Relaxed point defects in Tl2ZrS3 (P21/m)

Each is one defect in a periodic cell, named by the atoms that it adds and removes. Nearby atoms may have rearranged, and its site needn't be the most stable one. Unless it was free, the lattice is the bulk crystal's, which may come from another functional.

One S vacancy (S23Tl16Zr8, charge +2), loosely relaxed in r2SCAN+rVV10:
47
Lattice="7.8971 -7.5402 0.0081 -7.8971 -7.5402 -0.0081 -6.5731 0 -10.1954" pbc="T T T"
S -9.067 -6.595 -10.065
S -9.073 -2.828 -10.06
S -9.053 -10.364 -10.05
S -0.975 -6.594 -9.927
Tl -6.294 -10.339 -8.584
Tl -6.328 -2.846 -8.62
Tl -6.119 -14.139 -8.537
Zr -10.038 -8.477 -8.534
Tl -6.262 -6.594 -8.525
Zr -10.045 -4.72 -8.537
Zr -2.141 -8.544 -8.429
Zr -2.143 -4.657 -8.419
S -11.232 -6.601 -7.272
S -3.388 -10.394 -7.24
S -3.287 -6.599 -7.175
S -3.384 -2.8 -7.237
S -8.062 -8.467 -7.079
S -8.068 -4.695 -7.087
S -0.129 -8.498 -7.029
S -0.127 -4.686 -7.038
Tl 2.742 -8.499 -5.267
Tl -5.155 -12.304 -5.241
Tl -5.318 -8.524 -5.144
Tl -9.178 -6.591 -5.065
Tl -1.262 -6.604 -5.07
Tl -5.34 -4.705 -5.149
Tl -1.255 -2.806 -5.055
Tl -1.289 -10.386 -5.043
S -6.424 -10.566 -3.176
S 1.442 -10.207 -3.171
S -6.451 -6.62 -3.181
S -3.271 -8.502 -2.951
S -3.284 -4.675 -2.96
S -3.251 -12.311 -2.937
S 4.604 -8.406 -2.939
Tl -0.231 -12.217 -1.709
Zr -4.464 -10.414 -1.701
Zr 3.407 -10.308 -1.703
Zr -4.477 -6.588 -1.701
Tl -0.226 -1.012 -1.721
Tl -0.577 -8.472 -1.589
Tl -0.586 -4.744 -1.61
Zr 3.85 -6.588 -1.356
S 2.442 -12.233 -0.178
S -5.444 -8.499 -0.191
S 2.509 -8.388 -0.15
S 2.516 -4.797 -0.152

One Zr vacancy (S24Tl16Zr7, charge -4), loosely relaxed in r2SCAN+rVV10:
47
Lattice="7.8971 -7.5402 0.0081 -7.8971 -7.5402 -0.0081 -6.5731 0 -10.1954" pbc="T T T"
S -1.152 -6.603 -10.06
S -9.001 -10.33 -10.035
S -9.028 -6.595 -10.002
S -9.01 -2.854 -10.041
Zr -2.198 -8.448 -8.651
Tl -6.22 -6.573 -8.683
Tl -6.116 -10.416 -8.566
Zr -2.176 -4.742 -8.644
Zr -10.012 -8.484 -8.483
Tl 1.394 -6.604 -8.529
Zr -10.03 -4.714 -8.487
Tl -6.123 -2.752 -8.518
S -3.459 -6.592 -7.432
S -3.329 -10.382 -7.234
S -11.208 -6.604 -7.23
S -3.279 -2.819 -7.211
S -0.252 -8.437 -7.098
S -0.201 -4.729 -7.107
S -7.991 -8.476 -7.041
S -8.012 -4.675 -7.036
Tl -5.233 -8.445 -5.075
Tl -5.206 -4.765 -5.064
Tl -5.249 -12.32 -5.014
Tl -1.345 -10.266 -4.991
Tl 2.524 -8.487 -5.041
Tl -9.203 -6.586 -5.046
Tl -1.421 -6.56 -5.048
Tl -1.3 -2.909 -4.982
S 1.053 -6.618 -3.481
S -6.38 -10.33 -3.165
S -3.073 -11.997 -3.056
S 1.485 -10.461 -3.144
S -6.45 -6.613 -3.076
S -3.132 -1.186 -3.106
S -3.222 -8.4 -2.881
S -3.208 -4.774 -2.872
Zr -4.354 -10.429 -1.681
Zr 3.522 -10.287 -1.675
Tl -0.128 -8.447 -1.72
Tl -0.072 -4.775 -1.691
Tl -0.456 -12.253 -1.58
Zr -4.442 -6.594 -1.603
Tl -0.472 -0.986 -1.611
S 2.507 -12.267 -0.09
S 2.417 -8.621 -0.128
S -5.386 -8.465 -0.098
S 2.44 -4.54 -0.113

One Tl vacancy (S24Tl15Zr8, charge -1), loosely relaxed in r2SCAN+rVV10:
47
Lattice="7.8971 -7.5402 0.0081 -7.8971 -7.5402 -0.0081 -6.5731 0 -10.1954" pbc="T T T"
S -9.051 -10.371 -10.042
S -9.042 -6.6 -10.044
S -1.144 -6.599 -10.042
S -9.051 -2.829 -10.042
Tl -6.29 -10.479 -8.554
Tl -6.282 -6.582 -8.576
Tl -6.285 -2.687 -8.554
Zr -10.049 -8.473 -8.518
Zr -2.111 -8.469 -8.505
Zr -10.049 -4.722 -8.516
Zr -2.112 -4.727 -8.505
S -3.35 -10.366 -7.27
S -11.261 -6.599 -7.292
S -3.372 -6.601 -7.275
S -3.348 -2.83 -7.271
S -8.032 -8.475 -7.085
S -0.157 -8.423 -7.05
S -8.036 -4.682 -7.076
S -0.152 -4.735 -7.056
Tl -5.279 -12.295 -5.187
Tl 2.597 -8.475 -5.175
Tl -1.286 -10.327 -5.104
Tl -5.264 -8.499 -5.137
Tl -9.209 -6.585 -5.114
Tl -1.299 -6.579 -5.109
Tl -5.264 -4.72 -5.133
Tl -1.297 -2.829 -5.107
S -6.416 -10.38 -3.162
S 1.474 -10.393 -3.145
S -6.413 -6.615 -3.15
S 1.475 -6.615 -3.146
S -3.225 -12.244 -2.939
S -3.232 -8.474 -2.933
S 4.654 -8.482 -2.93
S -3.225 -4.713 -2.939
Zr -4.441 -10.366 -1.68
Zr 3.458 -10.379 -1.669
Tl -0.269 -8.5 -1.65
Zr -4.433 -6.59 -1.669
Zr 3.487 -6.589 -1.661
Tl -0.263 -4.711 -1.657
Tl -0.285 -12.299 -1.573
Tl -0.294 -0.928 -1.596
S -5.429 -8.47 -0.16
S 2.472 -8.483 -0.157
S 2.471 -4.699 -0.151
S 2.471 -12.259 -0.141

One interstitial S atom (S25Tl16Zr8, charge -2), loosely relaxed in r2SCAN+rVV10:
49
Lattice="7.8971 -7.5402 0.0081 -7.8971 -7.5402 -0.0081 -6.5731 0 -10.1954" pbc="T T T"
S -9.18 -10.623 -10.085
S -9.184 -6.337 -10.115
S -8.991 -2.857 -10.073
S -1.099 -6.556 -10.044
S -7.145 -8.44 -9.765
Zr -9.571 -8.458 -8.702
Zr -2.049 -8.485 -8.599
Tl -6.238 -14.03 -8.482
Zr -10.113 -4.678 -8.463
Tl -6.229 -2.88 -8.543
Tl -6.199 -10.568 -8.382
Zr -2.237 -4.72 -8.413
Tl -6.151 -6.392 -8.324
S -3.356 -10.257 -7.278
S -3.328 -6.732 -7.269
S -11.15 -6.635 -7.34
S -3.308 -2.784 -7.3
S -0.061 -8.478 -7.095
S -8.155 -4.604 -6.96
S -0.33 -4.776 -6.86
S -8.124 -8.452 -6.697
Tl 2.8 -8.445 -5.238
Tl -5.361 -12.21 -5.101
Tl -1.375 -10.304 -5.122
Tl -5.457 -8.506 -5.091
Tl -1.389 -6.721 -5.078
Tl -5.199 -4.859 -5.133
Tl -9.304 -6.454 -5.008
Tl -1.443 -2.861 -4.967
S 1.708 -10.4 -3.349
S 1.566 -6.627 -3.211
S -6.561 -10.401 -3.081
S -6.571 -6.582 -3.069
S -3.296 -12.176 -2.936
S -3.444 -8.484 -2.89
S 4.798 -8.439 -2.93
S -3.221 -4.803 -2.932
Tl -0.432 -8.637 -2.288
Tl -0.301 -12.029 -1.694
Zr 3.548 -10.356 -1.728
Zr 3.505 -6.593 -1.678
Zr -4.552 -10.382 -1.618
Zr -4.544 -6.58 -1.622
Tl -0.321 -4.937 -1.616
Tl -0.302 -0.933 -1.474
S 2.395 -12.122 -0.183
S 2.6 -8.494 -0.227
S 2.39 -4.811 -0.142
S -5.344 -8.469 -0.038

One interstitial S atom (S25Tl16Zr8, charge -1, atomic moments summing to 0.6 μB), loosely relaxed in r2SCAN+rVV10:
49
Lattice="7.8971 -7.5402 0.0081 -7.8971 -7.5402 -0.0081 -6.5731 0 -10.1954" pbc="T T T"
S -9.085 -6.453 -10.154
S -9.083 -10.509 -10.14
S -1.135 -6.594 -10.071
S -9.041 -2.834 -10.075
S -7.061 -8.468 -8.844
Zr -9.683 -8.472 -8.606
Zr -2.136 -8.483 -8.577
Tl -6.245 -2.714 -8.586
Tl -6.257 -14.208 -8.541
Tl -6.063 -5.985 -8.477
Zr -10.061 -4.717 -8.519
Zr -2.18 -4.699 -8.505
Tl -6.056 -10.936 -8.422
S -11.187 -6.651 -7.369
S -3.318 -2.781 -7.358
S -3.359 -10.328 -7.29
S -3.386 -6.646 -7.314
S -0.179 -8.474 -7.064
S -8.181 -4.642 -6.956
S -0.317 -4.762 -6.927
S -8.213 -8.499 -6.562
Tl -5.359 -8.489 -5.254
Tl 2.664 -8.488 -5.188
Tl -5.356 -12.29 -5.144
Tl -1.401 -6.67 -5.06
Tl -5.309 -4.745 -5.14
Tl -1.374 -10.296 -5.041
Tl -9.37 -6.473 -4.993
Tl -1.502 -2.934 -4.963
S -6.45 -10.371 -3.217
S 1.52 -10.368 -3.222
S -6.484 -6.62 -3.181
S 1.484 -6.632 -3.191
S -3.263 -12.232 -2.999
S -3.287 -8.467 -2.974
S 4.714 -8.476 -2.964
S -3.257 -4.732 -2.976
Tl -0.299 -12.21 -1.705
Zr -4.454 -10.354 -1.733
Zr 3.479 -10.359 -1.714
Zr -4.478 -6.603 -1.712
Zr 3.475 -6.6 -1.71
Tl -0.295 -4.74 -1.706
Tl -0.331 -8.502 -1.624
Tl -0.253 -0.956 -1.624
S 2.456 -12.222 -0.226
S 2.5 -8.48 -0.22
S 2.473 -4.72 -0.249
S -5.319 -8.478 -0.145

One interstitial Zr atom (S24Tl16Zr9, charge +4), loosely relaxed in r2SCAN+rVV10:
49
Lattice="7.8971 -7.5402 0.0081 -7.8971 -7.5402 -0.0081 -6.5731 0 -10.1954" pbc="T T T"
S -9.027 -10.372 -10.064
S -9.021 -6.594 -10.058
S -1.15 -6.615 -10.074
S -9.033 -2.825 -10.068
Zr -10.079 -8.488 -8.86
Tl -6.3 -14.158 -8.589
Zr -2.092 -4.806 -8.572
Zr -10.005 -4.621 -8.574
Tl -6.234 -10.257 -8.469
Zr -2.167 -8.484 -8.527
Tl -6.312 -2.803 -8.546
Tl -6.239 -6.71 -8.441
S -3.354 -10.386 -7.291
S -3.345 -6.582 -7.293
S -11.297 -6.661 -7.248
S -3.374 -2.79 -7.221
S -8.018 -4.727 -7.116
S -0.097 -4.69 -7.135
S -0.182 -8.46 -7.05
S -8.416 -8.479 -6.721
Zr -2.758 -0.945 -5.703
Tl -5.19 -12.271 -5.159
Tl -5.197 -4.712 -5.163
Tl -1.395 -10.296 -5.068
Tl -5.272 -8.493 -5.145
Tl -1.404 -6.65 -5.062
Tl 2.067 -8.5 -5.039
Tl -8.828 -6.085 -4.783
Tl -0.904 -3.352 -4.777
S -6.411 -10.371 -3.164
S 4.69 -8.497 -3.176
S -6.424 -6.615 -3.181
S 1.431 -10.434 -3.137
S 1.428 -6.558 -3.141
S -3.22 -8.478 -2.977
S -3.203 -12.249 -2.922
S -3.214 -4.724 -2.929
Zr -4.412 -10.381 -1.758
Zr -4.421 -6.597 -1.752
Zr 3.432 -10.426 -1.683
Zr 3.428 -6.55 -1.688
Tl -0.321 -0.956 -1.673
Tl -0.28 -8.49 -1.622
Tl -0.288 -12.241 -1.502
Tl -0.307 -4.736 -1.505
S 2.484 -12.252 -0.163
S -5.458 -8.48 -0.19
S 2.522 -8.486 -0.229
S 2.488 -4.713 -0.165

One interstitial Zr atom (S24Tl16Zr9, charge +3, atomic moments summing to 0.6 μB), loosely relaxed in r2SCAN+rVV10:
49
Lattice="7.8971 -7.5402 0.0081 -7.8971 -7.5402 -0.0081 -6.5731 0 -10.1954" pbc="T T T"
S -9.019 -10.386 -10.068
S -9.015 -6.595 -10.066
S -1.152 -6.605 -10.08
S -9.037 -2.83 -10.08
Zr -10.062 -8.492 -8.721
Tl -6.307 -14.151 -8.605
Zr -2.115 -4.762 -8.573
Zr -10.002 -4.651 -8.6
Tl -6.307 -2.799 -8.565
Tl -6.275 -10.264 -8.463
Zr -2.176 -8.479 -8.543
Tl -6.266 -6.711 -8.449
S -3.354 -10.385 -7.315
S -3.346 -6.596 -7.302
S -11.31 -6.626 -7.241
S -3.374 -2.817 -7.224
S -0.18 -8.458 -7.069
S -8.02 -4.722 -7.118
S -0.11 -4.695 -7.119
S -8.361 -8.47 -6.72
Zr -2.765 -0.93 -5.721
Tl -5.192 -12.271 -5.166
Tl -5.198 -4.73 -5.163
Tl -1.41 -10.296 -5.1
Tl -5.262 -8.503 -5.139
Tl -1.404 -6.644 -5.073
Tl 2.064 -8.503 -5.036
Tl -8.819 -6.097 -4.776
Tl -0.902 -3.308 -4.781
S -6.389 -10.382 -3.162
S 4.688 -8.496 -3.154
S -6.416 -6.624 -3.169
S 1.43 -10.442 -3.145
S 1.431 -6.559 -3.143
S -3.209 -8.476 -2.968
S -3.214 -12.243 -2.927
S -3.218 -4.734 -2.938
Zr 3.444 -10.418 -1.703
Zr -4.391 -10.35 -1.711
Zr -4.414 -6.613 -1.71
Zr 3.443 -6.555 -1.696
Tl -0.274 -0.967 -1.663
Tl -0.297 -8.492 -1.62
Tl -0.32 -12.242 -1.511
Tl -0.315 -4.736 -1.52
S 2.478 -12.248 -0.174
S -5.449 -8.483 -0.183
S 2.513 -8.492 -0.236
S 2.479 -4.716 -0.165

One interstitial Tl atom (S24Tl17Zr8, charge +3), relaxed in r2SCAN+rVV10:
49
Lattice="7.8971 -7.5402 0.0081 -7.8971 -7.5402 -0.0081 -6.5731 0 -10.1954" pbc="T T T"
S -9.012 -10.421 -10.134
S -9 -6.541 -10.111
S -1.112 -6.644 -9.982
S -9.049 -2.801 -9.988
Zr -9.938 -8.469 -8.718
Tl -6.216 -14.162 -8.553
Tl -6.187 -10.417 -8.627
Tl -6.201 -6.534 -8.606
Zr -2.117 -4.753 -8.56
Tl -6.316 -2.774 -8.584
Zr -2.207 -8.491 -8.482
Zr -10.019 -4.706 -8.521
S -3.4 -2.804 -7.472
S -11.197 -6.676 -7.319
S -3.357 -6.567 -7.258
S -3.356 -10.403 -7.237
S -7.969 -8.488 -7.198
S -8.016 -4.681 -7.065
S -0.159 -4.686 -7.032
S -0.175 -8.445 -6.873
Tl -3.442 -1.247 -5.321
Tl -5.156 -12.353 -5.2
Tl -5.186 -8.474 -5.234
Tl -5.256 -4.669 -5.161
Tl -8.861 -6.554 -5.148
Tl -0.789 -2.822 -5.128
Tl -1.456 -10.471 -4.974
Tl -1.507 -6.458 -4.972
Tl 1.661 -8.446 -4.926
S -6.382 -10.422 -3.274
S -6.374 -6.581 -3.223
S 1.447 -10.359 -3.09
S 1.465 -6.598 -3.089
S -3.182 -8.48 -3.001
S -3.217 -12.316 -2.946
S -3.216 -4.625 -2.945
S 4.791 -8.459 -2.689
Zr -4.39 -10.371 -1.753
Tl -0.342 -12.315 -1.655
Zr -4.389 -6.589 -1.746
Tl -0.138 -0.937 -1.669
Zr 3.47 -10.401 -1.579
Zr 3.492 -6.555 -1.567
Tl -0.363 -4.637 -1.624
Tl -0.41 -8.476 -1.531
S -5.368 -8.479 -0.252
S 2.488 -12.293 -0.153
S 2.465 -4.655 -0.176
S 2.473 -8.473 -0.066

One interstitial Tl atom (S24Tl17Zr8, charge +1), loosely relaxed in r2SCAN+rVV10:
49
Lattice="7.8971 -7.5402 0.0081 -7.8971 -7.5402 -0.0081 -6.5731 0 -10.1954" pbc="T T T"
S -8.966 -10.378 -10.122
S -8.983 -6.602 -10.121
S -1.083 -6.605 -10.085
S -9.042 -2.837 -10.126
Tl -6.118 -2.716 -9.24
Tl -6.225 -10.364 -8.671
Tl -6.233 -14.126 -8.603
Zr -9.919 -8.488 -8.595
Zr -2.126 -8.493 -8.603
Tl -6.23 -6.537 -8.627
Zr -10.051 -4.719 -8.62
Zr -2.054 -4.703 -8.577
S -3.378 -10.379 -7.366
S -11.176 -6.615 -7.375
S -3.286 -6.61 -7.36
S -3.241 -2.815 -7.337
S -7.933 -8.453 -7.13
S -0.173 -8.436 -7.112
S -8.107 -4.747 -7.136
S -0.073 -4.69 -7.095
Tl -6.247 -2.892 -6.189
Tl -5.333 -12.178 -5.158
Tl -5.305 -8.612 -5.184
Tl -1.589 -10.359 -5.095
Tl 3.065 -8.002 -5.082
Tl -9.099 -6.586 -5.146
Tl -1.192 -6.596 -5.131
Tl -4.77 -5.257 -5.077
Tl -1.231 -2.793 -5.129
S 1.57 -10.393 -3.252
S -6.37 -6.651 -3.186
S -6.417 -10.383 -3.126
S 1.521 -6.579 -3.127
S -3.198 -12.257 -3.007
S -3.184 -8.476 -3.017
S 4.789 -8.45 -2.905
S -3.088 -4.707 -2.913
Tl -0.22 -12.237 -1.776
Tl -0.216 -8.536 -1.757
Zr -4.35 -10.36 -1.748
Zr 3.499 -10.351 -1.725
Zr -4.363 -6.601 -1.712
Zr 3.532 -6.574 -1.677
Tl -0.298 -4.793 -1.689
Tl -0.257 -0.865 -1.723
S 2.485 -12.253 -0.24
S -5.322 -8.469 -0.214
S 2.488 -8.479 -0.218
S 2.553 -4.69 -0.184

One interstitial Tl atom (S24Tl17Zr8, charge +2, atomic moments summing to 0.7 μB), loosely relaxed in r2SCAN+rVV10:
49
Lattice="7.8971 -7.5402 0.0081 -7.8971 -7.5402 -0.0081 -6.5731 0 -10.1954" pbc="T T T"
S -8.988 -10.411 -10.135
S -8.992 -6.555 -10.116
S -1.162 -6.643 -9.994
S -9.075 -2.797 -9.991
Zr -9.952 -8.488 -8.71
Tl -6.246 -14.21 -8.568
Tl -6.206 -10.412 -8.627
Tl -6.222 -6.545 -8.602
Zr -2.114 -4.745 -8.568
Tl -6.322 -2.742 -8.567
Zr -2.239 -8.493 -8.466
Zr -10.024 -4.717 -8.537
S -3.386 -2.827 -7.487
S -11.22 -6.654 -7.367
S -3.385 -6.548 -7.26
S -3.381 -10.427 -7.238
S -8.003 -8.495 -7.159
S -7.998 -4.663 -7.095
S -0.098 -4.74 -7.103
S -0.262 -8.458 -6.921
Tl -3.246 -1.187 -5.313
Tl -5.164 -12.395 -5.157
Tl -5.187 -8.471 -5.236
Tl -8.833 -6.498 -5.14
Tl -5.246 -4.617 -5.14
Tl -0.755 -2.955 -5.097
Tl -1.435 -10.456 -5.005
Tl 1.763 -8.431 -4.975
Tl -1.477 -6.465 -5.015
S -6.337 -10.399 -3.255
S -6.355 -6.591 -3.229
S 1.419 -10.375 -3.063
S -3.172 -8.467 -3.01
S 1.393 -6.572 -3.042
S -3.214 -12.328 -2.933
S -3.213 -4.609 -2.932
S 4.742 -8.442 -2.616
Zr -4.356 -10.372 -1.752
Zr -4.375 -6.576 -1.748
Tl -0.154 -0.939 -1.679
Tl -0.335 -12.333 -1.643
Zr 3.43 -10.38 -1.579
Tl -0.384 -8.479 -1.553
Zr 3.427 -6.567 -1.561
Tl -0.35 -4.61 -1.602
S -5.361 -8.473 -0.261
S 2.475 -4.64 -0.16
S 2.478 -12.303 -0.143
S 2.417 -8.478 -0.059

S in place of one Zr atom (S25Tl16Zr7, charge -2), loosely relaxed in r2SCAN+rVV10:
48
Lattice="7.8971 -7.5402 0.0081 -7.8971 -7.5402 -0.0081 -6.5731 0 -10.1954" pbc="T T T"
S -4.271 -8.617 -10.183
S -8.983 -10.324 -9.987
S -1.258 -6.616 -10.021
S -9.035 -6.544 -9.975
S -9.083 -2.827 -10.014
Tl -6.543 -14.094 -8.612
Zr -2.215 -8.451 -8.59
Tl -6.201 -6.501 -8.577
Zr -2.198 -4.745 -8.6
Tl -6.17 -2.802 -8.644
Tl -6.089 -10.416 -8.459
Zr -10.009 -8.461 -8.483
Zr -10.016 -4.681 -8.417
S -11.237 -6.612 -7.2
S -3.394 -6.563 -7.232
S -3.294 -2.793 -7.226
S -3.305 -10.356 -7.148
S -7.981 -8.417 -7.053
S -0.211 -8.39 -7.105
S -0.212 -4.684 -7.018
S -8.045 -4.64 -6.938
Tl 2.405 -8.863 -5.45
Tl -4.968 -12.309 -5.114
Tl -5.231 -8.467 -5.083
Tl -1.301 -6.524 -5.12
Tl -1.177 -2.774 -5.09
Tl -9.208 -6.578 -5.025
Tl -5.258 -4.733 -4.985
Tl -1.288 -10.148 -4.902
S 1.367 -6.904 -3.467
S -6.322 -10.443 -3.166
S 4.387 -8.648 -3.103
S -6.427 -6.618 -3.086
S -2.857 -11.772 -3.028
S 1.304 -10.489 -2.979
S -3.21 -8.311 -2.894
S 3.347 -6.878 -2.772
S -3.265 -4.607 -2.819
Zr -4.297 -10.375 -1.658
Tl -0.032 -4.843 -1.714
Tl -0.182 -1.022 -1.692
Zr -4.407 -6.552 -1.62
Tl -0.468 -12.359 -1.478
Zr 3.256 -10.395 -1.467
Tl -0.332 -8.478 -1.544
S -5.397 -8.431 -0.126
S 2.466 -4.535 -0.125
S 2.441 -12.297 0.001

S in place of one Zr atom (S25Tl16Zr7, charge -4), loosely relaxed in r2SCAN+rVV10:
48
Lattice="7.8971 -7.5402 0.0081 -7.8971 -7.5402 -0.0081 -6.5731 0 -10.1954" pbc="T T T"
S -4.367 -8.719 -10.106
S -8.991 -10.345 -9.998
S -9.019 -6.555 -10.019
S -1.252 -6.62 -10.025
S -9.092 -2.744 -10.024
Tl -6.128 -6.505 -8.843
Zr -2.304 -8.428 -8.578
Tl 1.319 -6.652 -8.559
Zr -2.223 -4.735 -8.632
Tl -6.052 -10.54 -8.474
Zr -9.995 -8.464 -8.493
Zr -10.026 -4.686 -8.491
Tl -6.091 -2.685 -8.477
S -3.576 -6.54 -7.415
S -11.189 -6.587 -7.236
S -3.238 -2.773 -7.173
S -3.34 -10.41 -7.148
S -7.921 -8.435 -7.098
S -0.249 -4.831 -7.095
S -7.988 -4.636 -7.078
S -0.35 -8.399 -7.032
Tl -0.956 -2.942 -5.205
Tl -5.211 -8.427 -5.08
Tl 2.218 -8.396 -5.057
Tl -9.1 -6.541 -5.121
Tl -5.158 -4.697 -5.058
Tl -1.33 -10.291 -4.965
Tl -1.623 -6.511 -5.004
Tl -5.192 -12.431 -4.869
S 0.741 -6.528 -3.396
S -2.704 -1.458 -3.3
S -6.316 -10.324 -3.163
S 1.443 -10.469 -3.139
S -6.442 -6.605 -3.068
S -3.017 -11.968 -2.987
S -3.219 -8.364 -2.869
S -3.238 -4.713 -2.839
S 3.693 -7.749 -2.6
Zr -4.316 -10.398 -1.659
Zr 3.482 -10.134 -1.695
Tl -0.272 -8.498 -1.671
Tl -0.255 -4.602 -1.659
Zr -4.434 -6.55 -1.594
Tl -0.402 -12.281 -1.525
Tl -0.283 -0.972 -1.531
S 2.529 -12.19 -0.116
S -5.35 -8.431 -0.083
S 2.394 -4.46 -0.088

S in place of one Zr atom (S25Tl16Zr7, charge -1, atomic moments summing to 0.7 μB), loosely relaxed in r2SCAN+rVV10:
48
Lattice="7.8971 -7.5402 0.0081 -7.8971 -7.5402 -0.0081 -6.5731 0 -10.1954" pbc="T T T"
S -8.977 -10.339 -10.05
S -4.263 -8.654 -10.123
S -9.038 -6.551 -9.995
S -1.221 -6.632 -10.005
S -9.083 -2.831 -10.008
Tl -6.184 -2.829 -8.654
Tl -6.508 -14.116 -8.583
Tl -6.214 -6.52 -8.56
Zr -2.189 -4.751 -8.605
Tl -6.125 -10.432 -8.48
Zr -10.014 -8.475 -8.532
Zr -2.19 -8.455 -8.549
Zr -10.02 -4.709 -8.419
S -3.32 -2.801 -7.278
S -3.294 -10.365 -7.152
S -11.237 -6.628 -7.214
S -3.361 -6.557 -7.206
S -7.996 -8.451 -7.096
S -0.168 -8.439 -7.057
S -8.039 -4.67 -6.961
S -0.225 -4.68 -7.02
Tl 2.496 -8.794 -5.4
Tl -5.092 -12.191 -5.231
Tl -5.245 -8.437 -5.118
Tl -9.18 -6.611 -5.064
Tl -1.287 -6.551 -5.115
Tl -1.22 -2.77 -5.119
Tl -5.276 -4.689 -4.996
Tl -1.31 -10.244 -4.926
S 1.614 -6.751 -3.358
S -6.376 -10.407 -3.181
S -3.013 -11.909 -3.135
S -6.412 -6.6 -3.122
S 1.33 -10.402 -2.98
S 4.438 -8.522 -2.985
S -3.202 -8.363 -2.922
S -3.268 -4.606 -2.832
S 3.368 -6.905 -2.334
Zr -4.361 -10.405 -1.68
Zr -4.403 -6.586 -1.658
Tl -0.111 -4.765 -1.693
Tl -0.198 -0.961 -1.68
Tl -0.49 -12.344 -1.554
Tl -0.316 -8.408 -1.579
Zr 3.273 -10.436 -1.434
S -5.401 -8.441 -0.159
S 2.471 -4.583 -0.161
S 2.43 -12.321 -0.024

S in place of one Tl atom (S25Tl15Zr8, charge +1), relaxed in r2SCAN+rVV10:
48
Lattice="7.8971 -7.5402 0.0081 -7.8971 -7.5402 -0.0081 -6.5731 0 -10.1954" pbc="T T T"
S -9.023 -10.386 -10.09
S -1.186 -6.606 -10.13
S -9.038 -2.804 -10.088
S -8.989 -6.6 -10.038
Zr -2.301 -8.459 -8.726
Zr -2.293 -4.731 -8.723
Tl -6.123 -10.45 -8.612
Tl -6.137 -2.724 -8.609
Zr -9.988 -8.484 -8.527
Tl -6.321 -6.588 -8.508
Zr -9.981 -4.703 -8.524
S 0.985 -6.606 -7.535
S -3.238 -10.305 -7.262
S -11.144 -6.595 -7.281
S -3.351 -6.593 -7.338
S -3.242 -2.901 -7.27
S -0.126 -4.891 -7.174
S -7.989 -8.59 -7.068
S -0.16 -8.291 -7.143
S -7.989 -4.578 -7.06
Tl -5.228 -12.241 -5.21
Tl -5.29 -8.485 -5.155
Tl 2.615 -8.505 -5.193
Tl -9.124 -6.592 -5.115
Tl -5.283 -4.727 -5.148
Tl -1.281 -10.376 -4.93
Tl -1.514 -6.574 -4.896
Tl -1.277 -2.798 -4.942
S -6.41 -10.354 -3.153
S 1.478 -6.602 -3.248
S 1.47 -10.416 -3.142
S -6.388 -6.613 -3.131
S -3.188 -12.232 -2.998
S -3.205 -8.468 -2.954
S 4.697 -8.509 -2.999
S -3.2 -4.734 -2.951
Zr 3.499 -6.602 -1.817
Zr 3.476 -10.412 -1.724
Zr -4.411 -10.329 -1.72
Tl -0.314 -8.48 -1.679
Zr -4.437 -6.598 -1.655
Tl -0.29 -4.711 -1.665
Tl -0.248 -12.332 -1.524
Tl -0.247 -0.895 -1.543
S -5.381 -8.481 -0.152
S 2.426 -8.478 -0.247
S 2.437 -4.73 -0.243
S 2.52 -12.257 -0.142

Zr in place of one S atom (S23Tl16Zr9, charge +2), loosely relaxed in r2SCAN+rVV10:
48
Lattice="7.8971 -7.5402 0.0081 -7.8971 -7.5402 -0.0081 -6.5731 0 -10.1954" pbc="T T T"
S -9.015 -10.264 -10.063
S -9.095 -6.539 -10.097
S -9.102 -2.771 -10.106
S -0.94 -6.523 -9.865
Tl -6.39 -2.878 -8.805
Tl -6.252 -10.301 -8.569
Tl -6.332 -6.498 -8.574
Zr -2.141 -8.453 -8.52
Zr -10.018 -8.39 -8.536
Zr -10.084 -4.627 -8.538
Tl -6.179 -14.015 -8.444
Zr -2.069 -4.647 -8.37
S -3.407 -10.313 -7.306
S -11.244 -6.549 -7.259
S -3.337 -2.747 -7.268
S -3.31 -6.541 -7.243
S -0.176 -8.469 -7.067
S -8.039 -8.384 -7.089
S -8.101 -4.629 -7.105
S -0.112 -4.577 -6.916
Tl 2.72 -8.654 -5.8
Tl -5.323 -8.602 -5.27
Tl -5.215 -4.828 -5.21
Tl -1.392 -10.331 -5.104
Tl -9.204 -6.519 -5.091
Tl -1.268 -6.553 -5.033
Tl -1.297 -2.68 -4.99
Tl 2.358 -5.295 -4.575
S 1.405 -10.424 -3.264
S -6.41 -10.516 -3.23
S -6.477 -6.623 -3.213
S 4.345 -8.274 -3.057
S -3.187 -12.085 -2.978
S -3.314 -8.417 -3.008
S -3.258 -4.686 -2.999
Zr 1.829 -8.077 -2.67
Tl 0.138 -5.062 -1.753
Tl -0.274 -1.071 -1.772
Tl -0.302 -12.257 -1.67
Zr 3.46 -10.395 -1.68
Zr -4.473 -10.285 -1.681
Zr -4.527 -6.517 -1.743
Tl -1.024 -8.386 -1.538
Zr 3.929 -6.302 -1.418
S 2.455 -8.288 -0.266
S 2.403 -12.201 -0.185
S -5.479 -8.421 -0.193
S 2.592 -4.621 -0.109
